Relaxed structures: GaAs/Al0.375Ga0.625As0.25P0.75 on GaAs(001)

Each layer is strained to the substrate's lattice, and an alloy is one quasirandom cell.

Bulk Al0.375Ga0.625As0.25P0.75, strained in its (001) plane (6 Al, 4 As, 10 Ga and 12 P atoms), relaxed in r2SCAN+rVV10:
32
Lattice="7.9917 0 0 0 7.9917 0 0 0 10.7034" pbc="T T T"
Al 0.002 0.01 0.664
Al 3.991 0.044 0.708
Al 0.003 3.985 0.68
Ga 3.992 3.955 0.722
P 1.984 0.014 2.005
P 6.006 0.014 2.001
P 1.987 3.983 2.006
P 6.004 3.982 2.002
Ga 1.991 2.007 3.344
Ga 6.001 2.008 3.342
Ga 1.957 5.985 3.303
Ga 6.034 5.985 3.302
P 0.001 2.012 4.66
P 3.996 2.011 4.661
P 0 5.978 4.66
As 3.995 5.983 4.665
Al 7.987 0.008 5.937
Ga 3.997 0.048 5.991
Ga 0.001 3.984 6.004
Ga 3.995 3.951 6.05
As 1.981 0.013 7.358
As 6.011 0.014 7.367
P 1.984 3.982 7.354
P 6.009 3.98 7.356
Ga 1.99 2.046 8.738
Al 6.003 2.046 8.742
Ga 1.958 5.944 8.699
Al 6.038 5.943 8.695
P 0.001 2.011 10.062
P 3.994 2.013 10.057
P 0 5.979 10.063
As 3.998 5.982 10.058

A superlattice of the two layers (9 Al, 29 As, 39 Ga and 19 P atoms), relaxed in r2SCAN:
96
Lattice="7.9917 0 0 0 7.9917 0 0 0 33.0078" pbc="T T T"
Ga 0 0 0.686
Ga 3.996 0.045 0.716
Ga -0.001 3.996 0.681
Ga 3.996 3.95 0.709
As 1.991 0.008 2.114
As 6.001 0.008 2.115
As 1.991 3.988 2.11
As 6.001 3.988 2.111
Ga 1.988 1.999 3.534
Ga 6.004 1.999 3.535
Ga 1.999 5.993 3.518
Ga 5.993 5.993 3.518
As 3.996 1.998 4.938
As 0 5.993 4.935
As 3.996 5.993 4.935
As 0 1.998 4.956
Ga 3.996 -0.001 6.353
Ga 0 4 6.359
Ga 3.996 3.996 6.354
Ga 0 7.987 6.358
As 1.999 3.997 7.77
As 5.993 3.997 7.77
As 1.999 7.99 7.77
As 5.993 7.99 7.77
Ga 1.998 1.998 9.184
Ga 5.994 1.998 9.184
Ga 1.999 5.994 9.186
Ga 5.993 5.993 9.186
As 0 1.998 10.6
As 3.996 1.999 10.599
As 0 5.994 10.6
As 3.996 5.993 10.599
Ga 0 0 12.016
Ga 3.996 -0.001 12.013
Ga 0 3.996 12.017
Ga 3.996 3.997 12.015
As 1.999 3.998 13.43
As 5.992 3.998 13.43
As 2 7.991 13.427
As 5.992 7.991 13.427
Ga 2.001 1.998 14.839
Ga 5.991 1.998 14.839
Ga 1.999 5.995 14.847
Ga 5.993 5.995 14.847
As 0 1.994 16.247
As 3.996 1.991 16.263
As 0 5.998 16.266
As 3.996 6.002 16.265
Al 0 0.011 17.672
Al 3.996 0 17.692
Al 0 3.986 17.654
Ga 3.996 3.997 17.665
P 1.99 0.008 18.994
P 6.001 0.007 18.995
P 1.993 3.988 18.97
P 5.999 3.989 18.971
Ga 2 2.011 20.32
Ga 5.992 2.012 20.321
Ga 1.956 5.981 20.29
Ga 6.036 5.98 20.291
P 0.001 2.015 21.633
P 3.995 2.016 21.65
P 0.001 5.975 21.65
As 3.995 5.979 21.652
Al 7.988 0.011 22.921
Ga 3.997 0.048 22.978
Ga 0.001 3.981 22.994
Ga 3.995 3.952 23.043
As 1.98 0.015 24.348
P 1.984 3.98 24.346
P 6.01 3.979 24.349
As 6.012 0.015 24.358
Ga 1.991 2.047 25.735
Al 6.002 2.047 25.736
Ga 1.956 5.944 25.692
Al 6.037 5.943 25.689
P 0 2.015 27.057
P 3.996 2.016 27.055
As 3.997 5.979 27.055
P 7.99 5.976 27.058
Al 0.002 0.01 28.356
Al 3.991 0.044 28.405
Al 0.003 3.985 28.386
Ga 3.993 3.954 28.434
P 1.981 0.016 29.695
P 6.008 0.016 29.691
P 1.983 3.981 29.721
P 6.009 3.981 29.717
Ga 1.953 5.998 31.003
Ga 6.039 5.998 31.001
Ga 1.987 1.994 31.054
Ga 6.005 1.994 31.052
P -0.001 1.995 32.381
P 3.996 1.994 32.363
P -0.001 5.997 32.364
As 3.996 5.998 32.363
